Relaxed point defects in Be2MgS3 (Cmc21)

Each is one defect in a periodic cell, named by the atoms that it adds and removes. Nearby atoms may have rearranged, and its site needn't be the most stable one. Unless it was free, the lattice is the bulk crystal's, which may come from another functional.

P in place of one S atom (Be24Mg12PS35, charge +3), loosely relaxed in r2SCAN:
72
Lattice="10.9306 0 0 0 0 11.7058 5.4653 -9.4609 5.8529" pbc="T T T"
S 8.898 -0.912 0.797
Be 1.806 -1.14 2.73
Be 3.588 -4.176 2.935
Be 9.024 -1.02 2.919
Mg 10.941 -4.253 2.958
Be 7.339 -4.156 2.962
Mg 5.441 -1.149 2.967
S 10.899 -1.84 3.412
S 5.47 -5.014 3.582
S 12.967 -5.378 3.7
S 8.898 -5.346 3.723
S 3.365 -2.185 3.678
S 7.494 -2.206 3.724
Be 14.027 -8.632 5.716
Be 12.817 -5.277 5.781
Be 9.126 -5.064 5.779
Be 3.596 -2.151 5.788
Be 7.333 -2.075 5.826
Mg 10.885 -2.01 5.846
Mg 10.89 -8.435 5.878
Mg 5.566 -5.077 6.067
S 5.44 -1.295 6.346
S 10.995 -4.38 6.355
S 12.924 -7.238 6.644
S 3.427 -4.108 6.619
S 2.014 -0.959 6.591
S 8.981 -6.981 6.66
S 7.597 -3.973 6.679
S 8.881 -0.904 6.654
P 6.934 -7.497 6.894
Be 3.551 -4.166 8.73
Be 1.85 -1.095 8.71
S 7.304 -8.394 8.836
Be 12.747 -7.319 8.779
Be 9.16 -7.168 8.788
Mg 10.942 -4.263 8.8
Be 7.377 -4.105 8.781
Mg 5.46 -1.131 8.78
Be 9.049 -1.02 8.755
S 10.864 -8.19 9.296
S 5.465 -4.931 9.297
S 10.908 -1.875 9.261
S 3.42 -2.236 9.514
S 14.255 -8.55 9.577
Mg 5.313 -7.282 9.627
S 12.964 -5.389 9.561
S 8.881 -5.324 9.619
S 7.506 -2.18 9.594
Be 3.634 -2.31 11.61
Be 14.396 -8.481 11.697
Mg 10.913 -8.374 11.745
Be 9.053 -5.273 11.728
Be 12.81 -5.332 11.68
Mg 10.803 -2.184 11.659
Be 7.33 -2.14 11.699
Mg 5.534 -5.034 11.76
S 5.46 -7.534 12.153
S 10.936 -4.509 12.239
S 5.435 -1.342 12.226
Be 7.303 -8.429 12.251
S 2.008 -1.252 12.359
S 12.934 -7.263 12.506
S 8.893 -7.237 12.523
S 3.449 -4.187 12.514
S 7.553 -4.055 12.554
Be 12.771 -7.307 14.612
Mg 5.394 -7.327 14.663
Be 9.094 -7.291 14.657
S 10.914 -8.192 15.174
S 7.442 -8.55 15.315
S 14.352 -8.51 15.433
Be 7.268 -9.011 17.254

P in place of one S atom (Be24Mg12PS35, charge +2, atomic moments summing to 0.6 μB), loosely relaxed in r2SCAN:
72
Lattice="10.9306 0 0 0 0 11.7058 5.4653 -9.4609 5.8529" pbc="T T T"
S 2.065 -0.916 0.83
S 8.907 -0.917 0.766
Be 3.587 -4.282 2.897
Be 7.353 -4.129 2.891
Be 1.882 -1.263 2.888
Mg 5.383 -1.306 2.943
Be 9.057 -1.002 2.853
Mg 10.949 -4.268 2.964
S 5.489 -5.036 3.416
S 10.919 -1.843 3.463
S 12.959 -5.42 3.707
S 8.89 -5.325 3.695
S 7.503 -2.164 3.704
S 3.386 -2.369 3.76
Be 7.32 -8.422 5.826
Be 14.546 -8.445 5.817
Mg 10.908 -8.345 5.845
Be 12.805 -5.29 5.818
Be 9.05 -5.213 5.787
Be 7.348 -2.111 5.826
Mg 5.487 -5.188 5.865
Be 3.594 -2.197 5.878
Mg 10.921 -2.04 5.916
S 5.477 -7.587 6.414
S 10.941 -4.436 6.352
S 5.455 -1.32 6.38
S 8.877 -7.176 6.548
S 12.958 -7.259 6.641
S 7.505 -4.049 6.625
S 8.894 -0.911 6.629
S 3.432 -4.133 6.66
S 2.052 -0.99 6.701
Be 13.316 -7.107 8.621
Be 8.874 -6.997 8.565
Be 7.326 -4.066 8.741
Mg 5.628 -7.355 8.836
Be 3.596 -4.156 8.768
Mg 10.944 -4.224 8.774
Mg 5.438 -1.135 8.824
Be 1.874 -1.033 8.819
Be 9.058 -0.985 8.755
S 5.482 -4.982 9.303
S 10.925 -1.854 9.305
S 10.019 -8.462 9.497
S 14.439 -8.5 9.539
S 12.951 -5.375 9.57
S 8.876 -5.242 9.564
S 3.414 -2.23 9.606
S 7.499 -2.152 9.564
P 7.925 -8.675 9.671
Be 14.528 -8.446 11.679
Be 12.808 -5.298 11.704
Mg 5.492 -5.151 11.747
Be 9.045 -5.232 11.7
Be 3.609 -2.146 11.711
Be 7.351 -2.1 11.674
Mg 10.938 -2.037 11.741
Be 7.366 -8.509 11.916
Mg 10.859 -8.376 11.996
S 5.503 -7.597 12.13
S 10.942 -4.436 12.224
S 5.467 -1.258 12.235
S 12.965 -7.259 12.451
S 8.839 -7.18 12.539
S 3.427 -4.104 12.498
S 7.513 -4.036 12.489
Mg 5.485 -7.424 14.627
Be 12.816 -7.343 14.592
Be 9.029 -7.287 14.661
S 10.917 -8.179 15.104
S 7.5 -8.527 15.433
S 14.382 -8.501 15.406

P in place of one S atom (Be24Mg12PS35, charge +1), loosely relaxed in r2SCAN:
72
Lattice="10.9306 0 0 0 0 11.7058 5.4653 -9.4609 5.8529" pbc="T T T"
S 2.059 -0.95 0.782
S 8.903 -0.923 0.767
Be 3.591 -4.264 2.905
Be 7.349 -4.127 2.901
Mg 5.353 -1.276 2.946
Be 1.917 -1.116 2.886
Be 9.066 -1.01 2.863
Mg 10.957 -4.253 2.957
S 5.494 -5.039 3.435
S 10.929 -1.846 3.435
S 12.961 -5.426 3.706
S 8.898 -5.312 3.71
S 3.373 -2.371 3.744
S 7.484 -2.154 3.702
Be 7.329 -8.454 5.827
Be 14.546 -8.451 5.818
Be 12.806 -5.29 5.817
Be 9.05 -5.215 5.8
Be 7.345 -2.103 5.827
Mg 10.892 -8.352 5.883
Mg 5.49 -5.197 5.877
Be 3.58 -2.178 5.857
Mg 10.949 -2.02 5.885
S 5.478 -7.598 6.41
S 10.944 -4.426 6.354
S 5.455 -1.311 6.382
S 12.959 -7.261 6.645
S 8.866 -7.177 6.567
S 7.503 -4.045 6.632
S 8.905 -0.917 6.625
S 3.435 -4.128 6.65
S 2.059 -0.96 6.698
Be 13.334 -7.112 8.624
Be 8.823 -7.034 8.6
Mg 5.694 -7.387 8.838
Be 3.605 -4.163 8.759
Mg 10.938 -4.23 8.777
Be 7.328 -4.075 8.751
Mg 5.438 -1.119 8.821
Be 1.88 -1.031 8.793
Be 9.066 -0.99 8.751
S 5.486 -5.003 9.301
S 10.927 -1.861 9.305
S 10.012 -8.469 9.511
S 14.463 -8.499 9.542
S 12.955 -5.379 9.567
S 8.877 -5.251 9.571
S 3.423 -2.24 9.584
S 7.496 -2.154 9.563
P 7.855 -8.691 9.696
Be 14.535 -8.436 11.689
Be 12.81 -5.311 11.707
Mg 5.492 -5.179 11.75
Be 9.047 -5.249 11.713
Be 3.589 -2.16 11.691
Be 7.344 -2.104 11.677
Mg 10.942 -2.04 11.739
Be 7.394 -8.46 11.793
Mg 10.82 -8.363 11.924
S 5.485 -7.595 12.182
S 10.944 -4.438 12.217
S 5.459 -1.273 12.232
S 12.938 -7.276 12.452
S 3.433 -4.121 12.494
S 7.509 -4.04 12.493
S 8.841 -7.166 12.582
Mg 5.497 -7.428 14.635
Be 12.806 -7.35 14.599
Be 9.039 -7.277 14.668
S 10.922 -8.177 15.149
S 7.512 -8.53 15.437
S 14.382 -8.506 15.408

P in place of one S atom (Be48Mg24PS71, charge -1), relaxed in r2SCAN:
144
Lattice="0 -12.6146 5.8529 10.9306 6.3073 5.8529 -10.9306 6.3073 5.8529" pbc="T T T"
Be -1.876 -1.014 2.911
Be 1.878 -0.985 2.912
Be -3.576 2.134 2.912
Be 3.558 2.13 2.912
Mg -0.006 -4.281 2.961
Mg 0.059 2.005 2.959
S -0.022 -1.903 3.413
S -2.039 0.941 3.714
P 2.077 0.918 3.73
Be -1.875 -5.287 5.829
Be 1.871 -5.294 5.838
Be -3.586 -2.136 5.832
Be 3.566 -2.137 5.829
Mg 0.021 -2.011 5.847
Be -1.869 1.024 5.836
Be 1.879 1.015 5.807
Mg 5.407 1.133 5.832
Be -7.348 4.169 5.83
Be -3.593 4.175 5.84
Be 3.583 4.168 5.835
Be 7.339 4.168 5.833
Mg 0.002 -8.35 5.903
Mg -5.468 1.114 5.889
Mg 0.005 4.232 5.865
S -0.007 -10.743 6.336
S -0.003 -4.424 6.366
S -5.468 -1.285 6.377
S 5.45 -1.268 6.36
S -0.02 1.864 6.424
S -5.47 5.026 6.377
S 5.465 5.029 6.377
S -2.041 -7.239 6.636
S 2.041 -7.243 6.642
S -3.425 -4.088 6.642
S 3.423 -4.095 6.647
S -2.035 -0.939 6.638
S -7.508 2.211 6.639
S -3.435 2.22 6.639
S 7.477 2.209 6.63
S -8.886 5.359 6.618
S -2.029 5.368 6.634
S 2.027 5.373 6.643
S 8.884 5.375 6.636
S 2.038 -0.944 6.679
S 3.418 2.238 6.681
Mg -5.46 -7.418 8.836
Mg 5.467 -7.422 8.813
Be -1.868 -7.322 8.76
Be 1.879 -7.328 8.771
Mg 0 -4.254 8.806
Be -7.34 -4.173 8.766
Be -3.585 -4.17 8.762
Be 3.585 -4.172 8.765
Be 7.333 -4.162 8.754
Mg -5.466 -1.121 8.82
Mg 5.451 -1.1 8.798
Be -9.062 -1.018 8.762
Be -1.877 -1.01 8.757
Be 1.875 -1.023 8.77
Be 9.041 -1.016 8.758
Mg -0.004 2.042 8.841
Be -7.344 2.124 8.766
Be -3.596 2.149 8.758
Be 3.586 2.149 8.771
Be 7.331 2.138 8.753
Mg -5.527 5.224 8.831
Mg 5.46 5.193 8.817
Be -1.885 5.292 8.756
Be 1.868 5.292 8.762
Mg 0.009 8.354 8.825
Be 3.592 8.441 8.758
Be -3.565 8.45 8.753
S -0.007 -8.174 9.283
S -5.46 -5.019 9.308
S 5.466 -5.021 9.3
S -0.007 -1.863 9.32
S -5.463 1.272 9.294
S 5.461 1.289 9.317
S -0.007 4.444 9.318
S -5.419 7.623 9.257
S 5.465 7.593 9.297
S -3.422 -8.524 9.569
S 3.441 -8.497 9.572
S -2.034 -5.366 9.562
S 2.031 -5.363 9.569
S -7.51 -2.218 9.559
S -3.425 -2.217 9.563
S 3.43 -2.221 9.579
S 7.489 -2.212 9.564
S -8.896 0.922 9.569
S -2.051 0.941 9.575
S 2.039 0.935 9.585
S 8.88 0.932 9.562
S -7.519 4.041 9.568
S -3.455 4.107 9.554
S 3.419 4.099 9.581
S 7.494 4.089 9.565
S -2.024 7.244 9.561
S 2.043 7.244 9.569
Be -9.045 -5.295 11.696
Be -1.868 -5.293 11.681
Be 1.872 -5.295 11.688
Be 9.054 -5.288 11.681
Mg 5.47 -5.194 11.74
Be -7.341 -2.144 11.681
Be -3.584 -2.135 11.682
Be 3.592 -2.142 11.693
Be 7.34 -2.134 11.687
Be -1.884 1.023 11.69
Be 1.875 1.016 11.695
Mg -5.472 1.115 11.737
Be -3.609 4.182 11.673
Be 3.585 4.172 11.693
Be -1.891 7.326 11.682
Be 1.872 7.322 11.688
Mg -5.466 -5.186 11.769
Mg -0.003 -2.036 11.757
Mg 5.465 1.111 11.755
Mg -0.01 4.267 11.758
Mg 0.002 10.578 11.764
S 0.003 -4.433 12.234
S -5.461 -1.282 12.219
S 5.464 -1.286 12.244
S -0.004 1.869 12.246
S -0.009 8.17 12.222
S -7.498 -4.077 12.471
S -3.408 -4.083 12.482
S 3.428 -4.095 12.493
S 7.504 -4.084 12.492
S -2.042 -0.927 12.495
S 2.043 -0.937 12.499
S -3.436 2.228 12.487
S 3.427 2.218 12.5
S -2.054 5.373 12.49
S 2.035 5.37 12.497
Be -1.877 -1.01 14.615
Be 1.88 -1.017 14.618
Mg 0.002 2.039 14.701
S 0.001 -1.863 15.159
S -0.01 4.441 15.154
S -3.416 -2.211 15.417
S 3.43 -2.226 15.412
S -2.052 0.941 15.411
S 2.047 0.932 15.416

P in place of one S atom (Be48Mg24PS71, atomic moments summing to 0.5 μB), relaxed in r2SCAN:
144
Lattice="0 -12.6146 5.8529 10.9306 6.3073 5.8529 -10.9306 6.3073 5.8529" pbc="T T T"
Be -1.896 -1.037 2.91
Be 1.805 -1.044 2.864
Be -3.59 2.134 2.913
Be 3.59 2.185 2.879
Mg -0.017 -4.295 2.959
Mg -0.036 2.045 2.961
S -0.035 -1.905 3.441
S -2.045 0.919 3.719
P 2.172 0.86 3.775
Be -1.874 -5.291 5.838
Be 1.874 -5.293 5.841
Be -3.592 -2.141 5.84
Be -1.883 1.009 5.842
Be -7.349 4.164 5.828
Be -3.593 4.169 5.843
Be 3.589 4.174 5.845
Be 7.336 4.168 5.838
Mg 0.006 -8.345 5.901
Be 3.571 -2.132 5.853
Mg 0.002 -2.037 5.888
Be 1.885 1.015 5.885
Mg -5.47 1.112 5.901
Mg 5.448 1.122 5.901
Mg 0.002 4.269 5.904
S 0.007 -10.755 6.386
S 0.001 -4.437 6.379
S -5.464 -1.283 6.386
S 5.457 -1.283 6.372
S -0.014 1.873 6.378
S -5.474 5.021 6.377
S 5.467 5.027 6.381
S -2.037 -7.244 6.645
S 2.045 -7.243 6.646
S -3.424 -4.092 6.646
S 3.422 -4.089 6.647
S -2.042 -0.939 6.648
S -7.512 2.218 6.642
S -3.428 2.216 6.645
S 7.5 2.216 6.647
S -8.908 5.354 6.612
S -2.043 5.373 6.642
S 2.037 5.374 6.649
S 8.882 5.37 6.647
S 2.031 -0.942 6.68
S 3.426 2.234 6.679
Mg -5.46 -7.422 8.828
Mg 5.473 -7.409 8.816
Be -1.877 -7.327 8.764
Be 1.884 -7.319 8.766
Mg -0.002 -4.253 8.82
Be -7.341 -4.166 8.766
Be -3.587 -4.174 8.764
Be 3.583 -4.166 8.769
Be 7.34 -4.167 8.765
Mg -5.464 -1.105 8.827
Mg 5.459 -1.113 8.821
Be -9.058 -1.015 8.765
Be -1.879 -1.014 8.768
Be 1.871 -1.025 8.788
Be 9.047 -1.019 8.766
Mg 0.001 2.039 8.824
Be -7.353 2.142 8.762
Be -3.594 2.144 8.765
Be 3.59 2.145 8.786
Be 7.328 2.133 8.768
Mg -5.477 5.198 8.821
Mg 5.449 5.19 8.822
Be -1.886 5.295 8.763
Be 1.868 5.288 8.769
Mg 0.001 8.342 8.821
Be -3.586 8.449 8.761
Be 3.59 8.444 8.764
S 0.006 -8.182 9.308
S -5.465 -5.024 9.305
S 5.464 -5.015 9.307
S -0.009 -1.862 9.33
S -5.474 1.299 9.309
S 5.458 1.28 9.325
S -0.012 4.437 9.307
S -5.467 7.601 9.305
S 5.465 7.59 9.31
S -3.42 -8.533 9.577
S 3.439 -8.498 9.575
S -2.034 -5.375 9.571
S 2.031 -5.368 9.571
S -7.505 -2.21 9.563
S -3.426 -2.221 9.568
S 3.425 -2.22 9.586
S 7.502 -2.22 9.573
S -8.895 0.936 9.573
S -2.045 0.941 9.571
S 2.039 0.933 9.578
S 8.875 0.928 9.573
S -7.529 4.102 9.577
S -3.435 4.094 9.569
S 3.414 4.093 9.589
S 7.482 4.085 9.572
S -2.044 7.245 9.571
S 2.043 7.24 9.569
Be -9.043 -5.299 11.686
Be -1.874 -5.29 11.691
Be 1.877 -5.292 11.691
Be 9.053 -5.297 11.693
Mg -5.465 -5.192 11.749
Mg 5.465 -5.193 11.749
Be -7.337 -2.132 11.678
Be -3.589 -2.136 11.687
Be 3.593 -2.138 11.701
Be 7.345 -2.138 11.693
Be -1.878 1.021 11.69
Be 1.877 1.015 11.694
Be -3.595 4.171 11.689
Be 3.587 4.175 11.703
Mg -0.006 4.266 11.749
Be -1.884 7.32 11.69
Be 1.875 7.318 11.687
Mg -0.016 10.562 11.738
Mg -0.005 -2.04 11.765
Mg -5.468 1.12 11.751
Mg 5.464 1.111 11.763
S 0.002 -4.441 12.233
S -5.463 -1.279 12.224
S 5.471 -1.288 12.241
S 0.001 1.869 12.231
S -0.004 8.165 12.221
S -7.499 -4.079 12.472
S -3.424 -4.087 12.496
S 3.424 -4.09 12.5
S 7.51 -4.089 12.5
S -2.048 -0.928 12.498
S 2.042 -0.936 12.502
S -3.428 2.221 12.498
S 3.421 2.221 12.502
S -2.047 5.371 12.499
S 2.032 5.371 12.501
Be -1.879 -1.011 14.617
Be 1.876 -1.019 14.619
Mg 0.005 2.04 14.667
S -0.006 -1.872 15.149
S -0.005 4.438 15.164
S -3.424 -2.218 15.424
S 3.43 -2.22 15.417
S -2.036 0.942 15.426
S 2.042 0.935 15.419
